Relaxed structures from a DFT study of the gas-phase oxidative addition Ru(C2H5)Cp(CO) + HCl → RuH(C2H5)CpCl(CO)

They can include metastable forms and fragments. Learned potentials proposed many of the starting structures.

A free molecule (8 C, 1 Cl, 11 H, 1 O and 1 Ru atoms, singlet), relaxed in ωB97X-D3(BJ):
22
pbc="F F F"
Ru 0.399 0.24 0.727
C -0.766 1.492 -0.602
H -1.794 1.343 -0.248
H -0.511 2.534 -0.371
C -0.632 1.21 -2.093
H -1.248 1.923 -2.67
H -0.973 0.2 -2.367
H 0.404 1.317 -2.452
C 1.208 -1.769 0.583
H 2.278 -1.962 0.518
C 0.321 -1.552 -0.522
H 0.596 -1.556 -1.575
C -1 -1.388 0.009
H -1.903 -1.192 -0.567
C -0.926 -1.484 1.422
H -1.751 -1.325 2.115
C 0.431 -1.716 1.788
H 0.805 -1.83 2.804
C 1.706 1.292 -0.057
O 2.522 1.927 -0.547
Cl -0.628 1.711 2.276
H 1.462 0.585 1.829

The reactants' complex (8 C, 1 Cl, 11 H, 1 O and 1 Ru atoms, singlet), relaxed in ωB97X-D3(BJ):
22
pbc="F F F"
Ru 0.344 0.163 0.218
C -0.169 1.222 -1.505
H -0.549 2.247 -1.427
H -0.752 0.627 -2.218
C 1.302 1.086 -1.61
H 1.672 0.397 -2.38
H 1.871 2.026 -1.618
H 1.826 0.614 -0.589
C 0.395 -1.368 1.841
H 0.856 -1.206 2.814
C -0.964 -1.046 1.484
H -1.721 -0.625 2.144
C -1.171 -1.445 0.128
H -2.103 -1.343 -0.426
C 0.061 -1.957 -0.373
H 0.233 -2.352 -1.374
C 1.025 -1.911 0.696
H 2.062 -2.243 0.637
C 0.429 1.718 1.245
O 0.46 2.641 1.928
Cl -3.18 1.55 0.257
H -1.926 1.204 0.13
